Relaxed structures from a DFT study of interstitial H next to interstitial O in Si (Fd-3m)

They can include metastable forms and reference structures, such as a clean host or a free molecule. Learned potentials proposed many of the starting structures, and made any amorphous part.

A periodic cell (HOSi216, net moment 1 μB), relaxed in HSE06:
218
Lattice="16.3327 0 0 0 0 16.3327 0 -16.3327 0" pbc="T T T"
Si 0.681 -15.651 0.679
Si 6.123 -15.652 0.685
Si 11.562 -15.649 0.688
Si 3.402 -12.934 0.68
Si 8.846 -12.93 0.681
Si 14.288 -12.923 0.688
Si 0.681 -10.197 0.692
Si 6.124 -10.21 0.678
Si 11.568 -10.207 0.681
Si 3.405 -7.49 0.672
Si 8.849 -7.486 0.678
Si 14.29 -7.485 0.685
Si 0.681 -4.764 0.676
Si 6.128 -4.766 0.672
Si 11.572 -4.763 0.68
Si 3.403 -2.042 0.676
Si 8.835 -2.043 0.692
Si 14.29 -2.042 0.679
Si 4.762 -14.291 2.042
Si 10.206 -14.289 2.047
Si 15.653 -14.291 2.041
Si 2.041 -11.573 2.039
Si 7.486 -11.57 2.041
Si 12.928 -11.566 2.047
Si 4.765 -8.85 2.037
Si 10.21 -8.846 2.041
Si 15.651 -8.848 2.04
Si 2.045 -6.131 2.03
Si 7.49 -6.125 2.037
Si 12.931 -6.123 2.042
Si 4.771 -3.405 2.03
Si 10.213 -3.402 2.039
Si 15.653 -3.405 2.037
Si 2.044 -0.681 2.037
Si 7.487 -0.678 2.04
Si 12.931 -0.68 2.041
Si 3.402 -15.654 3.403
Si 8.842 -15.652 3.404
Si 14.292 -15.654 3.404
Si 0.68 -12.932 3.405
Si 6.124 -12.933 3.403
Si 11.569 -12.93 3.408
Si 3.405 -10.216 3.399
Si 8.849 -10.21 3.402
Si 14.29 -10.204 3.404
Si 0.686 -7.501 3.387
Si 6.129 -7.491 3.398
Si 11.571 -7.485 3.403
Si 3.413 -4.774 3.385
Si 8.854 -4.766 3.399
Si 14.292 -4.763 3.403
Si 0.684 -2.046 3.397
Si 6.139 -2.047 3.388
Si 11.57 -2.041 3.405
Si 15.655 -6.154 4.733
Si 2.056 -3.417 4.74
Si 4.793 -0.683 4.734
Si 2.037 -14.297 4.768
Si 7.485 -14.291 4.764
Si 12.933 -14.293 4.767
Si 4.764 -11.575 4.763
Si 10.21 -11.57 4.766
Si 15.65 -11.567 4.759
Si 2.045 -8.858 4.756
Si 7.49 -8.85 4.762
Si 12.931 -8.845 4.764
Si 4.771 -6.131 4.756
Si 10.215 -6.124 4.763
Si 7.497 -3.405 4.756
Si 12.937 -3.398 4.768
Si 10.206 -0.678 4.759
Si 15.658 -0.686 4.76
Si 0.684 -15.667 6.131
Si 6.124 -15.654 6.125
Si 11.567 -15.658 6.123
Si 3.399 -12.935 6.128
Si 8.847 -12.934 6.125
Si 14.296 -12.929 6.124
Si 0.681 -10.213 6.125
Si 6.128 -10.216 6.122
Si 11.572 -10.209 6.125
Si 3.413 -7.503 6.114
Si 8.854 -7.49 6.122
Si 14.292 -7.486 6.125
Si 0.702 -4.818 6.07
Si 6.141 -4.774 6.114
Si 11.573 -4.76 6.128
Si 3.456 -2.064 6.071
Si 8.851 -2.042 6.124
Si 14.306 -2.045 6.131
Si 15.683 -3.476 7.411
Si 2.115 -0.71 7.412
Si 4.759 -14.297 7.49
Si 10.211 -14.288 7.487
Si 15.645 -14.296 7.484
Si 2.037 -11.577 7.49
Si 7.488 -11.573 7.485
Si 12.927 -11.572 7.487
Si 4.771 -8.858 7.482
Si 15.653 -8.85 7.483
Si 10.213 -8.848 7.486
Si 2.056 -6.148 7.471
Si 7.497 -6.131 7.482
Si 12.937 -6.12 7.49
Si 4.787 -3.416 7.471
Si 10.216 -3.397 7.49
Si 7.49 -0.681 7.482
Si 12.936 -0.672 7.484
Si 0.842 -2.204 8.684
Si 3.396 -15.667 8.843
Si 8.847 -15.651 8.846
Si 14.192 -15.555 8.831
Si 6.122 -12.932 8.847
Si 3.402 -10.213 8.846
Si 8.835 -10.196 8.845
Si 14.289 -10.209 8.846
Si 0.684 -7.491 8.843
Si 6.139 -7.501 8.841
Si 11.57 -7.484 8.847
Si 3.456 -4.817 8.825
Si 8.851 -4.764 8.846
Si 14.306 -4.757 8.843
Si 6.129 -2.046 8.843
Si 0.673 -12.938 8.854
Si 11.53 -12.891 8.855
Si 11.576 -2.035 8.853
O 16.248 -1.288 9.602
Si 2.043 -14.296 10.215
Si 7.486 -14.291 10.207
Si 12.877 -14.237 10.218
Si 4.767 -11.567 10.209
Si 15.648 -11.568 10.212
Si 10.183 -11.543 10.209
Si 2.044 -8.85 10.206
Si 7.487 -8.847 10.209
Si 12.931 -8.847 10.207
Si 4.793 -6.153 10.205
Si 10.206 -6.128 10.209
Si 15.658 -6.127 10.201
Si 2.115 -3.475 10.177
Si 7.49 -3.405 10.206
Si 12.936 -3.403 10.215
Si 4.767 -0.686 10.201
Si 10.208 -0.675 10.212
Si 15.287 -0.317 10.572
H 14.339 -15.699 11.522
Si 6.122 -15.654 11.567
Si 11.558 -15.643 11.578
Si 3.403 -12.929 11.563
Si 8.838 -12.923 11.572
Si 14.282 -12.92 11.578
Si 0.68 -10.209 11.57
Si 6.123 -10.204 11.569
Si 11.562 -10.2 11.572
Si 3.402 -7.485 11.567
Si 8.842 -7.485 11.569
Si 14.293 -7.484 11.567
Si 0.684 -4.757 11.554
Si 6.124 -4.763 11.567
Si 11.567 -4.765 11.563
Si 3.396 -2.045 11.554
Si 8.848 -2.042 11.57
Si 0.696 -15.556 11.666
Si 14.193 -2.059 11.667
Si 4.76 -14.293 12.927
Si 10.197 -14.288 12.932
Si 2.04 -11.572 12.932
Si 7.48 -11.566 12.931
Si 12.928 -11.558 12.932
Si 4.762 -8.845 12.929
Si 10.206 -8.841 12.931
Si 15.653 -8.847 12.929
Si 2.037 -6.12 12.923
Si 7.485 -6.123 12.929
Si 12.933 -6.121 12.927
Si 4.759 -3.398 12.923
Si 10.212 -3.4 12.932
Si 15.645 -3.403 12.924
Si 2.044 -0.672 12.924
Si 7.486 -0.68 12.929
Si 15.642 -14.239 12.981
Si 12.879 -0.668 12.981
Si 3.404 -15.658 14.293
Si 8.838 -15.649 14.298
Si 14.282 -15.643 14.302
Si 0.671 -12.892 14.329
Si 6.119 -12.93 14.291
Si 11.568 -12.929 14.292
Si 3.401 -10.209 14.287
Si 8.846 -10.207 14.291
Si 14.288 -10.2 14.298
Si 0.68 -7.484 14.289
Si 6.124 -7.485 14.289
Si 11.569 -7.48 14.29
Si 3.399 -4.76 14.286
Si 8.847 -4.763 14.287
Si 14.297 -4.765 14.293
Si 0.673 -2.035 14.284
Si 6.122 -2.041 14.289
Si 11.531 -2.032 14.329
Si 2.04 -14.287 15.648
Si 4.761 -11.57 15.65
Si 2.041 -8.848 15.647
Si 7.486 -8.846 15.65
Si 4.764 -6.124 15.645
Si 10.21 -6.121 15.65
Si 2.037 -3.397 15.644
Si 7.488 -3.402 15.647
Si 12.928 -3.4 15.648
Si 7.48 -14.289 15.654
Si 12.928 -14.288 15.663
Si 10.209 -11.569 15.651
Si 15.651 -11.543 15.676
Si 12.928 -8.841 15.654
Si 15.65 -6.128 15.654
Si 4.768 -0.678 15.654
Si 10.183 -0.678 15.676
Si 15.648 -0.675 15.652
